Relaxed point defects in Hf3SnAs4O18 (Cm)

Each is one defect in a periodic cell, named by the atoms that it adds and removes. Nearby atoms may have rearranged, and its site needn't be the most stable one. Unless it was free, the lattice is the bulk crystal's, which may come from another functional.

One O vacancy (As12Hf9O53Sn3), relaxed in r2SCAN:
77
Lattice="6.7908 0 7.5861 13.8085 0 -0.2181 -20.7128 10.1978 0.3272" pbc="T T T"
As 1.962 0.034 0.324
As -4.971 3.425 0.383
O -3.279 3.369 0.411
As -11.804 6.842 0.551
O -10.109 6.834 0.564
O -17.056 10.194 0.651
Hf 8.44 0.038 0.971
O 12.317 0.189 1.029
O 8.28 2.059 0.952
O -0.704 3.416 0.998
O 1.43 1.384 1.137
Hf 1.47 3.433 1.12
O 5.456 3.418 1.103
O 1.434 5.474 1.092
O -7.564 6.792 1.109
O -5.474 4.792 1.2
Hf -5.321 6.818 1.187
O -1.415 6.859 1.18
O -5.509 8.854 1.193
O -14.494 10.188 1.221
O -12.325 8.204 1.371
O 9.824 0.124 2.501
O 2.895 3.427 2.609
As -1.285 3.165 2.7
As -8.064 6.732 2.748
O -3.994 6.807 2.718
As -15.005 10.157 2.878
O 4.9 1.32 3.006
Hf 4.89 3.368 3.044
O 4.839 5.459 3.001
O 7.353 0.012 3.058
O -1.938 4.691 3.075
Hf -1.967 6.691 3.113
O -2.012 8.819 3.121
O 0.442 3.401 3.152
O -8.871 8.118 3.205
O -6.461 6.771 3.299
Hf -8.918 10.07 3.253
O 13.558 0.272 3.75
O 6.727 3.464 3.839
O -0.163 6.848 3.95
Hf 8.941 0.072 4.453
Hf 2.026 3.459 4.519
O 8.932 2.111 4.597
O 2.053 5.503 4.731
Hf -4.822 6.858 4.667
O -5.026 8.897 4.722
O 10.964 0.063 4.848
As 14.884 0.1 4.775
O 2.065 1.405 4.779
As 8.01 3.463 4.906
O -4.881 4.825 4.876
O 4.054 3.43 4.987
As 1.125 6.85 5.005
O -11.782 8.225 4.966
O -2.826 6.856 5.086
O 14.147 0.037 6.335
O 8.197 0.081 6.33
O 12.059 2.071 6.331
O 5.181 1.39 6.407
O 1.233 3.463 6.407
O 5.191 5.476 6.42
O 7.257 3.431 6.452
Sn 12.014 0.043 6.616
O -1.746 4.787 6.556
O 0.361 6.831 6.556
O -5.56 6.913 6.559
O -8.631 8.209 6.616
Sn 5.119 3.435 6.738
O -1.665 8.871 6.651
Sn -1.769 6.819 6.822
As 18.46 0.062 7.058
O 16.773 0.01 7.208
As 11.522 3.431 7.179
As 4.677 6.842 7.248
O 9.842 3.418 7.338
O 2.987 6.838 7.424
